Relaxed structures from a DFT study of interstitial H near the interface of Si4O5N2 on Si(001)

They can include metastable forms and reference structures, such as a clean host or a free molecule. Learned potentials proposed many of the starting structures, and made any amorphous part.

A periodic cell (H13N44O108Si308, charge -1), relaxed in HSE06:
473
Lattice="11.5491 11.5491 0 -11.5491 11.5491 0 -0.5436 -0.5228 28.8671" pbc="T T T"
O -0.638 7.272 0.16
O -0.671 18.863 0.16
O -11.161 11.348 0.337
O -8.249 11.308 0.348
O 0.405 11.33 0.308
O 3.306 11.311 0.351
Si -1.237 11.428 0.528
Si 10.296 11.407 0.531
Si 2.26 3.563 0.647
Si -2.241 3.82 0.574
O 5.177 6.052 0.613
Si 4.945 11.249 0.641
Si -6.605 11.257 0.629
Si -2.503 15.358 0.583
O 5.151 17.574 0.627
Si -6.982 7.53 0.689
Si 4.581 7.548 0.685
Si 2.177 15.105 0.665
Si 5.177 14.839 0.844
Si -6.245 14.887 0.77
Si -2.074 7.441 1.007
Si 2.282 7.58 1.048
Si -2.108 18.976 1.011
Si -9.703 11.348 1.142
Si 1.845 11.344 1.136
Si 2.268 19.124 1.053
H -3.88 15.079 1.392
Si 9.573 13.332 1.835
Si -1.939 13.353 1.817
O -5.99 8.078 1.857
O 5.559 8.088 1.868
Si 1.823 5.512 2.042
Si -1.992 9.575 1.97
Si 9.545 9.563 1.974
Si -6.042 16.795 2.047
Si -6.016 13.042 2.088
Si 5.492 13.008 2.146
Si 5.467 16.782 2.066
Si 1.788 17.063 2.052
Si -2.16 5.505 2.227
Si -9.682 13.384 2.23
Si 1.847 13.369 2.247
Si -2.168 17.035 2.217
Si -6.009 9.669 2.3
Si 5.539 9.675 2.313
Si 1.818 9.419 2.4
Si 1.816 20.969 2.402
Si -3.925 13.26 3.23
Si 7.591 13.269 3.275
Si -0.17 1.862 3.414
Si -0.132 5.549 3.429
Si -4.146 5.598 3.427
Si -3.925 9.654 3.403
Si 7.622 9.652 3.412
Si -0.178 13.383 3.422
Si -0.161 17.112 3.431
Si -4.132 17.169 3.428
Si 3.676 5.561 3.513
Si -0.211 9.449 3.529
Si 3.645 17.107 3.526
Si -0.215 20.995 3.527
Si -7.806 13.28 3.601
Si 3.707 13.27 3.64
Si -7.854 9.566 3.75
Si 3.69 9.567 3.757
Si -4.043 7.609 4.709
Si 7.503 7.608 4.726
Si -4.039 15.189 4.711
Si 7.505 15.195 4.745
Si -0.184 7.489 4.816
Si -0.172 11.441 4.801
Si 11.375 11.447 4.782
Si -3.956 11.497 4.818
Si 7.589 11.486 4.831
Si -0.188 19.039 4.825
Si -0.159 3.7 4.866
Si 3.709 7.51 4.884
Si -7.83 15.229 4.911
Si -0.165 15.245 4.854
Si 3.703 15.23 4.928
Si 3.702 19.063 4.886
Si -7.885 11.462 5.041
Si 3.646 11.449 5.066
Si -2.134 7.527 6.139
Si -2.135 19.083 6.147
Si -2.125 3.697 6.167
Si 1.764 3.68 6.233
Si 1.744 7.53 6.19
Si -5.901 7.554 6.189
Si 5.647 7.559 6.198
Si -9.863 11.44 6.243
Si -5.876 11.423 6.22
Si -2.066 11.438 6.195
Si 5.664 11.426 6.231
Si 9.489 11.446 6.195
Si -5.883 15.216 6.206
Si -2.132 15.243 6.153
Si 1.745 15.231 6.238
Si 5.65 15.219 6.223
Si 1.74 19.085 6.195
Si 1.675 11.428 6.269
Si -2.122 5.627 7.543
Si -2.095 9.476 7.51
Si 1.72 9.468 7.543
Si 9.455 9.481 7.513
Si -5.893 17.169 7.549
Si -2.124 17.171 7.537
Si 1.722 21.031 7.532
Si 1.733 1.78 7.61
Si -5.895 5.626 7.556
Si 1.756 5.624 7.577
Si -5.925 9.482 7.552
Si 5.623 9.483 7.562
Si -5.915 13.315 7.59
Si -2.09 13.34 7.568
Si 1.727 13.33 7.617
Si 5.631 13.316 7.6
Si 9.462 13.341 7.576
Si 1.751 17.175 7.58
Si -4.009 5.63 8.949
Si -0.185 5.631 8.923
Si 3.708 5.631 8.914
Si -7.891 9.498 8.87
Si -4.002 9.489 8.907
Si -0.184 9.484 8.904
Si 3.656 9.496 8.878
Si 7.548 9.492 8.911
Si -7.861 13.302 8.917
Si -4.007 13.307 8.941
Si 3.683 13.303 8.924
Si 7.543 13.308 8.946
Si -4.008 17.177 8.945
Si -0.191 17.181 8.923
Si 3.703 17.182 8.917
Si -0.179 21.041 8.9
Si -0.176 1.781 8.957
Si -0.183 13.329 8.958
Si -0.167 -0.158 10.311
Si -4.021 3.683 10.275
Si -0.166 3.698 10.292
Si -7.884 7.599 10.252
Si -4.012 7.583 10.278
Si -0.167 7.587 10.27
Si 3.667 7.595 10.254
Si 7.538 7.582 10.276
Si -7.882 11.383 10.282
Si -4.018 11.389 10.318
Si -0.17 11.389 10.31
Si 3.663 11.383 10.287
Si 7.53 11.39 10.322
Si -7.858 15.225 10.258
Si -4.021 15.23 10.272
Si -0.169 15.247 10.292
Si 3.69 15.227 10.261
Si -0.167 19.14 10.265
Si -2.104 3.647 11.612
Si 1.778 3.662 11.632
Si -2.08 7.61 11.624
Si -5.961 7.663 11.604
Si 5.589 7.663 11.606
Si -5.945 15.234 11.623
Si -2.106 15.196 11.612
Si 1.775 15.21 11.632
Si 5.604 15.235 11.625
Si 1.751 19.112 11.648
Si -2.08 19.16 11.622
Si 1.753 7.562 11.652
Si -9.78 11.382 11.684
Si -5.977 11.391 11.659
Si -2.088 11.396 11.68
Si 1.766 11.381 11.686
Si 5.57 11.391 11.662
Si 9.463 11.397 11.681
Si -2.06 5.618 12.835
Si -6.006 5.697 12.838
Si 5.543 5.696 12.837
Si -2.06 17.167 12.832
Si 1.762 5.591 12.959
Si -5.98 13.31 13.013
Si 5.568 13.311 13.015
Si 1.761 17.141 12.955
Si -2.1 1.766 13.051
Si 1.751 1.76 13.054
Si -9.744 9.464 13.075
Si -5.929 9.526 13.107
Si -2.096 9.497 13.072
Si 1.805 9.464 13.078
Si 5.619 9.525 13.109
Si 9.452 9.496 13.072
Si -2.1 13.313 13.05
Si 1.749 13.308 13.055
Si -4.027 5.778 14.027
Si -4.028 17.326 14.024
Si -0.207 5.446 14.244
Si -0.207 16.992 14.24
Si 3.701 5.675 14.3
Si 3.7 17.224 14.297
Si -0.179 1.716 14.434
Si -0.15 9.424 14.398
Si -4.063 13.278 14.375
Si -0.18 13.262 14.435
Si 7.485 13.279 14.376
Si -7.872 13.365 14.43
Si 3.675 13.364 14.431
Si -0.149 20.971 14.395
Si -7.834 9.46 14.519
Si 3.715 9.461 14.523
Si -3.99 9.628 14.51
Si 7.559 9.627 14.511
Si -4.218 3.867 15.275
Si -4.218 15.415 15.273
Si -0.121 7.367 15.529
Si -0.121 18.913 15.524
Si -4.014 7.545 15.575
Si -4.015 19.091 15.574
Si 3.608 3.813 15.737
Si 3.606 15.363 15.735
Si -0.266 3.622 15.827
Si -11.736 11.32 15.801
Si -0.187 11.32 15.808
Si -7.818 11.451 15.808
Si 3.729 11.453 15.813
Si -0.265 15.169 15.825
Si -7.807 7.47 15.861
Si 3.742 7.471 15.864
Si -3.931 11.541 16.053
Si 7.615 11.541 16.054
Si -2.486 3.867 16.743
Si -2.484 15.411 16.739
Si -2.063 7.083 16.77
Si -5.926 15.995 16.784
Si 5.619 15.998 16.781
Si -2.064 18.623 16.765
Si -5.761 6.799 16.935
Si 5.789 6.795 16.937
Si 1.694 6.882 16.923
Si 1.694 18.425 16.916
Si -9.805 11.741 17.013
Si 1.743 11.738 17.023
H -9.823 13.24 17.007
H 1.725 13.237 17.018
Si 1.7 4.376 17.056
Si 1.7 15.921 17.056
Si -5.979 11.514 17.306
Si 5.569 11.518 17.311
N -2.26 5.432 17.413
N -2.259 16.974 17.413
Si -1.874 11.518 17.477
Si 9.675 11.515 17.467
O -3.259 2.762 17.762
O -3.257 14.303 17.755
O 1.389 7.842 18.229
O -6.194 10.12 18.205
O 5.348 10.124 18.208
O 1.391 19.382 18.223
O -5.51 15.497 18.328
O 6.031 15.503 18.326
N -1.794 7.641 18.408
O 9.468 10.232 18.437
N -5.911 12.899 18.417
N 5.637 12.901 18.426
N -1.794 19.184 18.399
O -1.316 1.114 18.532
O 1.975 3.713 18.541
O -5.252 6.981 18.49
O 6.297 6.976 18.491
O -2.083 10.237 18.451
O -1.315 12.671 18.538
O 1.976 15.261 18.543
Si -4.653 14.144 18.591
Si 6.891 14.152 18.595
Si -1.858 6.017 18.948
Si -1.858 17.563 18.948
Si -2.169 8.946 19.419
Si -9.709 11.501 19.35
Si 1.837 11.504 19.363
Si -2.17 20.49 19.404
O -0.428 5.459 19.463
Si -7.126 9.949 19.548
O -0.428 17.008 19.466
O -8.133 8.674 19.562
O 3.412 8.679 19.572
Si 4.42 9.953 19.554
N -7.994 11.453 19.602
N 3.552 11.456 19.612
Si 1.807 8.378 19.689
Si 1.811 19.923 19.679
Si -7.016 12.877 19.782
Si 4.53 12.879 19.792
N 1.039 1.49 19.939
Si -4.413 7.072 19.878
N 1.037 13.044 19.948
Si -4.412 18.622 19.878
Si -0.685 1.314 20.034
Si 1.914 3.043 20.02
N -3.754 8.674 20.017
N 7.794 8.678 20.003
N -10.361 9.991 20.038
Si -0.688 12.874 20.042
Si 1.914 14.596 20.025
N -3.071 5.934 20.125
N 1.186 9.995 20.061
O -4.142 13.85 20.087
O 7.395 13.872 20.096
N -3.068 17.487 20.127
N -8.078 14.073 20.564
N 3.472 14.077 20.572
O 1.35 7.107 20.678
O 1.353 18.658 20.674
O -1.175 20.573 20.734
Si 0.435 5.711 20.819
O -1.176 9.034 20.751
O -6.143 9.715 20.806
O 5.41 9.719 20.807
O -3.997 11.244 20.841
O 7.549 11.257 20.805
Si 0.435 17.263 20.821
O -1.403 2.479 20.91
H -5.42 6.846 20.917
H 6.131 6.851 20.919
O -0.947 11.539 20.9
O 10.613 11.532 20.9
O -1.401 14.036 20.925
O 1.312 4.301 20.96
O 1.316 15.854 20.962
Si -4.543 9.741 21.081
Si 7.012 9.753 21.065
Si -0.104 10.199 21.187
Si -4.507 12.739 21.231
Si 7.038 12.744 21.226
Si -0.1 21.732 21.167
N -6.187 12.721 21.326
N 5.36 12.722 21.337
Si -2.546 5.65 21.732
Si -2.543 17.211 21.738
N -0.812 5.886 22.029
N -0.806 17.435 22.035
H -8.645 12.054 22.066
H 2.901 12.065 22.086
Si -7.678 13.153 22.063
Si 3.871 13.162 22.075
O -2.915 4.153 22.21
O -2.917 15.714 22.216
Si -2.301 2.667 22.271
Si -2.302 14.227 22.287
O 7.98 13.211 22.449
O -3.574 13.225 22.454
O -3.476 18.258 22.548
O -3.484 6.682 22.555
O -4.261 9.248 22.608
O 7.316 9.281 22.593
O -11.018 10.345 22.659
O 0.516 10.398 22.682
Si -4.353 7.797 23.325
Si 7.211 7.833 23.317
O -5.94 7.416 23.374
O 5.619 7.475 23.358
O -1.402 2.44 23.584
O -7.609 13.576 23.633
O 3.944 13.592 23.645
O -1.412 13.998 23.605
H 1.202 4.702 23.741
Si -0.608 6.17 23.722
Si -0.61 17.713 23.731
H 1.208 16.251 23.765
O -0.761 7.749 24.086
O -0.766 19.296 24.082
Si -10.562 10.87 24.153
Si 0.975 10.914 24.183
N 0.836 5.459 24.302
O 3.209 8.126 24.332
O -9.068 11.486 24.342
H -4.476 15.937 24.313
N 0.816 16.986 24.337
H -4.483 4.356 24.356
O -1.928 5.541 24.444
O -8.347 8.055 24.354
O 2.482 11.511 24.372
O -1.94 17.1 24.44
O 0.02 0.528 24.603
Si -6.863 7.489 24.703
Si 4.688 7.544 24.681
O 0.022 12.122 24.663
N -3.749 7.729 24.925
Si -7.986 12.57 24.901
Si 3.568 12.598 24.921
N -3.739 19.319 24.918
Si -1.072 1.653 24.955
Si -1.117 13.219 24.993
N 0.859 9.496 25.133
N -4.476 16.548 25.115
N 0.864 21.02 25.125
N -4.447 4.932 25.182
Si -3.183 6.078 25.322
O 4.572 6.056 25.342
Si -3.193 17.655 25.309
Si -0.656 8.753 25.363
O -6.679 11.755 25.391
O 4.893 11.816 25.428
O 4.6 17.553 25.381
Si -0.66 20.297 25.36
Si 2.178 8.508 25.544
O -1.788 9.89 25.468
O 9.775 9.909 25.468
Si -9.381 8.468 25.555
O -2.393 12.431 25.597
O 9.206 12.463 25.63
N -6.2 8.593 25.839
N 5.354 8.635 25.831
O -0.526 2.753 25.993
Si 1.334 5.542 25.954
Si -4.52 8.808 26.049
Si 7.037 8.839 26.047
N -4.306 10.524 26.039
N 7.258 10.56 26.045
Si 1.294 17.066 25.998
O -8.521 13.489 26.116
O 3.028 13.514 26.134
O -0.673 14.316 26.074
Si -5.842 16.715 26.122
Si -5.821 5.13 26.182
O 1.794 7.072 26.193
O 1.765 18.598 26.223
Si -2.681 10.993 26.275
Si 8.889 11.012 26.276
O 2.456 4.456 26.366
O 2.454 16.017 26.415
Si -5.666 11.433 26.637
O -0.661 7.898 26.727
O -8.62 9.337 26.669
O 2.936 9.368 26.669
Si 5.908 11.469 26.665
N -6.474 15.231 26.702
O -0.677 19.448 26.724
N 5.083 15.22 26.817
N -2.682 6.151 26.941
N -2.707 17.719 26.93
N -0.005 5.241 27.002
Si -8.145 14.835 26.984
Si 3.384 14.841 27.033
N -0.047 16.779 27.04
Si -7.126 9.074 27.191
Si 4.433 9.106 27.189
O -5.149 12.824 27.248
O 6.455 12.848 27.313
Si -0.382 3.599 27.358
O -5.251 6.014 27.429
Si -1.093 6.498 27.426
O -5.287 17.602 27.376
Si -1.122 18.052 27.434
Si -0.5 15.152 27.454
O -4.111 8.359 27.559
O 7.431 8.379 27.557
Si -5.43 14.336 27.801
N -6.482 10.514 27.88
N 5.079 10.543 27.891
O -2.336 10.998 27.862
O 9.216 11.009 27.866
Si -3.952 18.337 27.94
Si -3.921 6.78 27.954
Si 6.062 14.3 27.95
O -3.991 14.998 28.049
O 0.752 2.853 28.217
O -7.196 7.871 28.247
O 0.708 14.39 28.213
O -1.656 3.555 28.318
O 4.361 7.913 28.256
O -4.121 3.415 28.503
O -1.669 15.162 28.521
H 1.221 7.284 28.556
H 1.207 18.831 28.562
N 3.177 14.536 28.745
N -8.305 14.551 28.706
